Relaxed structures from a DFT study of gaseous Ru(allyl)2(CO)2; name: bis(allyl)dicarbonylruthenium

They can include metastable forms and fragments. An ion may have rearranged or come apart. Learned potentials proposed many of the starting structures.

The neutral form of Ru(allyl)2(CO)2 (8 C, 10 H, 2 O and 1 Ru atoms, singlet), relaxed in ωB97X-D3(BJ):
21
pbc="F F F"
Ru 0.204 0.122 -0.381
C 0.31 -2.05 -0.847
C 0.044 -1.834 0.525
C 0.952 -1.107 1.338
H 1.328 -2.27 -1.18
H -0.481 -2.49 -1.461
H -0.967 -2.022 0.898
H 0.649 -0.871 2.362
H 2.028 -1.258 1.211
C -1.865 0.561 0.36
C -0.886 1.33 1.043
C -0.035 2.213 0.338
H -2.434 1.016 -0.455
H -2.42 -0.188 0.932
H -0.629 1.067 2.073
H -0.429 2.807 -0.491
H 0.792 2.674 0.884
C 2.037 0.36 -0.826
O 3.135 0.567 -1.073
C -0.465 0.581 -2.099
O -0.867 0.791 -3.15

The cation of Ru(allyl)2(CO)2 (8 C, 10 H, 2 O and 1 Ru atoms, charge +1, doublet), relaxed in ωB97X-D3(BJ):
21
pbc="F F F"
Ru -0.208 -0.018 -0.27
C -1.541 -1.28 0.974
C -1.613 0.035 1.478
C -0.414 0.673 1.854
H -2.436 -1.752 0.56
H -0.789 -1.968 1.38
H -2.527 0.622 1.336
H -0.417 1.734 2.116
H 0.384 0.073 2.308
C 1.731 -1.132 -0.649
C 1.825 0.189 -1.139
C 1.625 1.243 -0.218
H 1.786 -1.985 -1.329
H 1.966 -1.334 0.405
H 1.854 0.38 -2.216
H 2.001 1.129 0.803
H 1.576 2.273 -0.582
C -0.882 -1.11 -1.735
O -1.293 -1.75 -2.572
C -1.078 1.529 -1.022
O -1.55 2.45 -1.482

The anion of Ru(allyl)2(CO)2 (8 C, 10 H, 2 O and 1 Ru atoms, charge -1, doublet), relaxed in ωB97X-D3(BJ):
21
pbc="F F F"
Ru 0.284 0.502 -0.511
C 0.381 -1.666 -0.554
C 0.101 -1.922 0.867
C 0.984 -2.206 1.857
H 1.357 -2.065 -0.871
H -0.413 -2.054 -1.21
H -0.957 -1.834 1.16
H 2.057 -2.294 1.651
H 0.661 -2.305 2.899
C -1.949 0.594 -0.345
C -1.312 1.468 0.582
C -0.483 2.526 0.119
H -2.355 1.006 -1.276
H -2.492 -0.274 0.046
H -1.262 1.177 1.64
H -0.766 3.076 -0.784
H 0.08 3.107 0.857
C 2.123 0.652 -0.207
O 3.276 0.752 -0.08
C 0.315 0.788 -2.346
O 0.371 0.971 -3.494
